MgAgAlSe3 (Cm)

This crystal was derived from MgAgGaSe3 (Cm; itself a constructed crystal) by replacing Ga by Al.

Method
The geometry is from r2SCAN (VASP, 450 eV cutoff) under symmetry constraints. Single-point runs followed with the hybrid HSE06 (VASP). Values from PBEsol (GPAW) follow a separate relaxation.

Computing times, on virtual CPUs of a shared Intel Xeon server
Method | k-points | One run
r2SCAN (VASP) | 6×5×6 | not given
PBEsol (GPAW) | 6×5×6 | 2.8 min on 2 CPUs
rSCAN (GPAW) | 6×5×6 | 10 min on 2 CPUs
mBEEF (VASP) | 6×5×6 | not given
r2SCAN0 (VASP) | 4×3×4 | not given
HSE06 (VASP) | 4×3×4 | not given
One run is the wall time to compute the 6-atom cell from scratch, at fixed geometry with those k-points, plus any analysis of its bands, orbitals and charges, which differs between methods. Semilocal runs correct the energies, forces and stresses of HSE06 (VASP) for a coarse k-mesh, and a single run's time leaves them out.

The HSE06 k-mesh is coarse, which can put its gap about 0.05 eV off.

Structure
The crystal is monoclinic, Cm (No. 8), with a = 13.744 Å, b = 4.056 Å, c = 6.014 Å, β = 115.7°. Its sites are Mg 2a (0.3290, 0, 0.326); Al 2a (0.6607, 0, 0.677); Se 2a (0.1690, 0, 0.451), 2a (0.5008, 0, 0.724), 2a (0.8176, 0, 0.061); Ag 2a (0.0007, 0, 0.008). Mg has 4 Se at 2.53 to 2.61 Å; Al has 4 Se at 2.33 to 2.47 Å; Ag has 4 Se at 2.65 to 2.67 Å.

Properties
Property | Method and value
Band gap (eV) | r2SCAN gives 1.36, HSE06 gives 1.85, PBEsol gives 0.73
Formation energy (eV/atom) | r2SCAN gives −0.960, PBEsol gives −0.761
Volume per atom (Å³) | r2SCAN gives 25.18, PBEsol gives 24.86
Bulk modulus (GPa) | r2SCAN gives 55, PBEsol gives 55
Harmonic-mean electron mass (m_e) | r2SCAN gives 0.187, HSE06 gives 0.186, PBEsol gives 0.139
Harmonic-mean hole mass (m_e) | r2SCAN gives 0.96, HSE06 gives 0.89, PBEsol gives 0.86

In r2SCAN the gap is indirect; the valence edge is mainly Se p and Ag d; the conduction edge is mainly Se s and Al s. r2SCAN0 typically makes a semiconductor's gap 0.7 eV too wide. The hybrid r2SCAN0 in the program VASP disagrees on the band gap, giving 2.81 eV.

Stability
At 0 K, PBEsol finds no imaginary vibration at the zone centre.